Relaxed surfaces of Y5SiSe5 (C2/m)

Miller indices refer to the conventional cell with roughly a = 13.0 Å, b = 5.8 Å, c = 8.2 Å, beta = 108.4°. A slab's termination, or an adsorbate's site, needn't be the most stable one. Unless it was free, the lattice is the bulk crystal's, which may come from another functional.

A (010) slab (15 Se, 3 Si and 15 Y atoms), relaxed in r2SCAN:
33
Lattice="8.163 0 0 -4.0535 12.3129 0 0 0 21.0577" pbc="T T F"
Se -2.027 6.156 7.264
Se 1.978 2.129 7.594
Se 6.189 2.149 7.591
Si 2.055 6.156 7.602
Se -2.08 10.164 7.591
Se 2.131 10.184 7.594
Y 0 0 7.798
Y 4.045 4.131 7.752
Y 0.024 4.2 7.762
Y 4.085 8.113 7.762
Y 0.064 8.182 7.752
Si 0 0 10.529
Se 4.081 0 10.529
Y 2.041 1.944 10.529
Y 6.118 1.96 10.529
Se -0.013 4.104 10.529
Se 4.098 4.065 10.529
Y 2.055 6.156 10.529
Se 0.012 8.248 10.529
Se 4.123 8.209 10.529
Y -2.009 10.352 10.529
Y 2.068 10.369 10.529
Y 0 0 13.259
Y 4.045 4.131 13.305
Y 0.024 4.2 13.295
Y 4.085 8.113 13.295
Y 0.064 8.182 13.305
Se 1.978 2.129 13.464
Se 6.189 2.149 13.467
Si 2.055 6.156 13.455
Se -2.08 10.164 13.467
Se 2.131 10.184 13.464
Se -2.027 6.156 13.793

A (010) slab with O added as an adsorbate (1 O, 15 Se, 3 Si and 15 Y atoms), relaxed in r2SCAN with the first 22 atoms held:
34
Lattice="8.163 0 0 -4.0535 12.3129 0 0 0 21.0577" pbc="T T F"
Se -2.027 6.156 6.014
Se 1.978 2.129 6.344
Se 6.189 2.149 6.341
Se -2.08 10.164 6.341
Se 2.131 10.184 6.344
Si 2.055 6.156 6.352
Y 0 0 6.548
Y 4.045 4.131 6.502
Y 0.024 4.2 6.512
Y 4.085 8.113 6.512
Y 0.064 8.182 6.502
Si 0 0 9.279
Se 4.081 0 9.279
Y 2.041 1.944 9.279
Y 6.118 1.96 9.279
Se -0.013 4.104 9.279
Se 4.098 4.065 9.279
Y 2.055 6.156 9.279
Se 0.012 8.248 9.279
Se 4.123 8.209 9.279
Y -2.009 10.352 9.279
Y 2.068 10.369 9.279
Y -0.028 4.115 12.035
Y 4.102 4.054 12.049
Y -4.007 12.297 12.013
Y 3.941 8.091 12.14
Se 2.108 10.339 12.115
Se 1.989 2.09 12.208
Se 6.183 2.074 12.221
Si 2.06 5.986 12.22
Y 0.173 8.139 12.151
Se -2.107 10.076 12.204
Se 6.133 6.13 12.592
O 2.034 7.466 13.142

A (010) slab with O added as an adsorbate (1 O, 15 Se, 3 Si and 15 Y atoms), relaxed in r2SCAN with the first 22 atoms held:
34
Lattice="8.163 0 0 -4.0535 12.3129 0 0 0 21.0577" pbc="T T F"
Se -2.027 6.156 6.014
Se 1.978 2.129 6.344
Se 6.189 2.149 6.341
Se -2.08 10.164 6.341
Se 2.131 10.184 6.344
Si 2.055 6.156 6.352
Y 0 0 6.548
Y 4.045 4.131 6.502
Y 0.024 4.2 6.512
Y 4.085 8.113 6.512
Y 0.064 8.182 6.502
Si 0 0 9.279
Se 4.081 0 9.279
Y 2.041 1.944 9.279
Y 6.118 1.96 9.279
Se -0.013 4.104 9.279
Se 4.098 4.065 9.279
Y 2.055 6.156 9.279
Se 0.012 8.248 9.279
Se 4.123 8.209 9.279
Y -2.009 10.352 9.279
Y 2.068 10.369 9.279
O 1.391 0.002 10.343
Y 4.081 4.135 12.077
Y 0.033 4.217 12.069
Y 4.1 8.097 12.063
Y 0.097 8.172 12.08
Y -3.957 12.301 12.071
Se 6.223 2.155 12.225
Si 2.072 6.164 12.182
Se 2.166 10.178 12.236
Se 1.998 2.247 12.381
Se -2.052 10.044 12.36
Se -2.017 6.14 12.567
